Relaxed structures: Amm2 BaTiO3(100) on Cmc21 SrBi2Ta2O9(100)

2 cells of BaTiO3(100) on 1 of SrBi2Ta2O9(100), with [010] along [001]; the film is strained by −2.6% and −2.6% in the plane and +3.8% along its normal. The learned potential PET-MAD placed the film on the substrate, for up to three pairs of terminations. DFT then relaxed up to 6 Å on each side of the interface, with the rest of the substrate held and the rest of the film rigid, and the same atoms of each slab alone.

The strained slab of Amm2 BaTiO3(100) alone (10 Ba, 30 O and 10 Ti atoms), relaxed in r2SCAN+rVV10:
50
Lattice="5.518 0 0 0 5.5331 0 0 0 32" pbc="T T F"
O 2.727 1.498 6.779
O 5.486 1.493 6.779
O 2.727 4.26 6.779
O 5.486 4.264 6.779
Ti 4.157 0.114 6.941
Ti 1.398 2.88 6.941
Ba 1.381 0.113 8.835
O 4.128 0.113 8.785
O 1.369 2.879 8.785
Ba 4.14 2.879 8.835
O 2.74 1.498 10.873
O 5.499 1.496 10.874
O 2.741 4.262 10.874
O 5.499 4.265 10.873
Ti 4.161 0.112 10.976
Ti 1.402 2.879 10.976
O 4.129 0.113 12.853
O 1.37 2.88 12.853
Ba 1.388 0.114 12.992
Ba 4.147 2.881 12.992
O 2.721 1.489 14.971
O 5.497 1.479 14.97
O 2.738 4.246 14.97
O 5.48 4.256 14.971
Ti 4.177 0.119 15.129
Ti 1.418 2.885 15.129
O 4.129 0.113 16.975
O 1.37 2.88 16.975
Ba 1.388 0.114 17.114
Ba 4.147 2.881 17.114
O 2.721 1.489 19.093
O 5.497 1.479 19.092
O 2.738 4.246 19.092
O 5.48 4.256 19.093
Ti 4.177 0.119 19.25
Ti 1.418 2.885 19.25
O 4.136 0.113 21.14
O 1.377 2.879 21.14
Ba 1.389 0.115 21.168
Ba 4.148 2.881 21.168
O 0.003 1.495 23.237
O 2.759 1.494 23.237
O 0 4.261 23.237
O 2.761 4.262 23.237
Ti 4.138 0.112 23.294
Ti 1.379 2.879 23.294
Ba 1.383 0.114 25.178
O 4.137 0.112 25.183
O 1.378 2.878 25.183
Ba 4.143 2.881 25.178

The interface (10 Ba, 8 Bi, 66 O, 4 Sr, 8 Ta and 10 Ti atoms), relaxed in r2SCAN+rVV10:
106
Lattice="5.518 0 0 0 5.5331 0 0 0 60.48" pbc="T T F"
O 1.394 0.342 7.475
O 4.155 5.213 7.475
Bi 5.297 0.95 8.584
Bi 2.537 4.596 8.572
O 2.872 0.779 9.885
O 0.115 4.758 9.885
O 4.294 2.709 11.625
O 1.533 2.82 11.63
Ta 2.834 1.353 11.686
Ta 0.074 4.178 11.685
O 1.445 0.042 12.145
O 4.205 5.49 12.146
Sr 0.034 1.392 13.762
O 2.891 1.611 13.762
O 0.132 3.922 13.762
Sr 2.792 4.141 13.762
O 1.41 0.084 15.475
O 4.169 5.449 15.475
Ta 2.833 1.373 15.864
O 4.364 2.648 15.863
O 1.605 2.885 15.863
Ta 0.073 4.16 15.864
O 2.911 1.032 17.712
O 0.152 4.501 17.712
Bi 5.305 1.216 18.707
Bi 2.546 4.317 18.707
O 4.055 2.712 19.919
O 1.296 2.821 19.919
O 1.296 0.055 19.984
O 4.055 5.478 19.984
Bi 2.546 1.55 21.195
Bi 5.305 3.983 21.195
O 0.152 1.734 22.19
O 2.911 3.799 22.19
O 1.605 0.118 24.039
Ta 0.073 1.393 24.038
Ta 2.833 4.14 24.038
O 4.364 5.415 24.039
O 4.169 2.682 24.427
O 1.41 2.851 24.427
O 0.132 1.156 26.14
Sr 2.792 1.375 26.14
Sr 0.034 4.158 26.14
O 2.891 4.378 26.14
O 4.186 2.721 27.847
O 1.446 2.823 27.792
O 1.558 0.079 28.22
Ta 2.831 4.162 28.205
Ta 0.079 1.425 28.262
O 4.299 5.477 28.267
O 0.238 1.82 30.063
O 2.782 3.72 30.084
Bi 2.605 1.812 30.967
Bi 5.416 3.891 31.723
O 4.044 2.493 32.375
O 1.398 2.629 32.443
O 5.404 4.492 33.767
Ba 5.448 1.431 34.445
Ba 2.698 4.051 34.418
O 2.691 1.248 34.742
Ti 2.691 1.329 36.519
O 1.288 2.776 36.54
O 4.1 2.776 36.537
O 1.283 5.47 36.613
O 4.106 5.474 36.617
Ti 5.451 4.135 36.844
O 2.699 1.361 38.697
Ba 5.447 1.355 38.698
Ba 2.689 4.115 38.698
O 5.455 4.104 38.662
O 1.326 2.72 40.698
O 4.102 2.73 40.698
O 1.343 5.496 40.698
O 4.085 5.486 40.698
Ti 2.646 1.359 40.856
Ti 5.405 4.126 40.856
O 2.694 1.354 42.702
O 5.453 4.12 42.702
Ba 5.435 1.355 42.842
Ba 2.676 4.121 42.842
O 1.326 2.72 44.819
O 4.102 2.73 44.82
O 1.343 5.496 44.82
O 4.085 5.486 44.819
Ti 2.646 1.359 44.978
Ti 5.405 4.126 44.978
O 2.694 1.354 46.824
O 5.453 4.12 46.824
Ba 5.435 1.355 46.963
Ba 2.676 4.121 46.963
O 1.31 2.733 48.925
O 4.069 2.737 48.924
O 1.31 5.504 48.924
O 4.069 5.5 48.925
Ti 2.678 1.356 48.985
Ti 5.437 4.122 48.985
O 2.693 1.353 50.947
O 5.452 4.12 50.947
Ba 5.431 1.357 51.018
Ba 2.672 4.123 51.018
Ti 2.594 1.359 52.879
Ti 5.353 4.125 52.879
O 1.387 2.719 52.994
O 4.145 2.747 52.989
O 1.386 5.513 52.989
O 4.146 5.486 52.994

The strained slab of Amm2 BaTiO3(100) alone (10 Ba, 30 O and 10 Ti atoms), relaxed in r2SCAN+rVV10:
50
Lattice="5.518 0 0 0 5.5331 0 0 0 32" pbc="T T F"
O 2.714 1.392 6.853
Ba 5.469 1.393 6.87
Ba 2.71 4.159 6.87
O 5.473 4.159 6.853
O 1.335 0.009 8.797
O 4.093 0.009 8.797
Ti 2.706 1.393 8.819
O 1.334 2.775 8.797
O 4.094 2.776 8.797
Ti 5.465 4.159 8.819
O 2.715 1.394 10.821
O 5.474 4.16 10.821
Ba 5.464 1.393 10.873
Ba 2.705 4.159 10.873
O 1.359 0.005 12.847
O 1.343 2.762 12.847
O 4.118 2.772 12.847
O 4.102 5.528 12.847
Ti 2.662 1.401 13.005
Ti 5.421 4.168 13.005
O 2.71 1.396 14.851
O 5.469 4.162 14.851
Ba 5.451 1.397 14.99
Ba 2.692 4.163 14.99
O 1.359 0.005 16.969
O 1.343 2.762 16.968
O 4.118 2.772 16.969
O 4.102 5.528 16.968
Ti 2.662 1.401 17.127
Ti 5.421 4.168 17.127
O 2.71 1.396 18.973
O 5.469 4.162 18.973
Ba 5.451 1.397 19.112
Ba 2.692 4.163 19.112
O 1.327 0.013 21.073
O 4.085 0.009 21.074
Ti 2.695 1.398 21.134
O 1.326 2.776 21.074
O 4.086 2.779 21.073
Ti 5.454 4.165 21.134
O 2.71 1.395 23.096
O 5.469 4.162 23.096
Ba 5.448 1.399 23.167
Ba 2.689 4.165 23.167
Ti 2.61 1.401 25.028
Ti 5.369 4.167 25.028
O 1.402 0.022 25.138
O 1.404 2.761 25.143
O 4.161 2.789 25.138
O 4.163 5.528 25.143
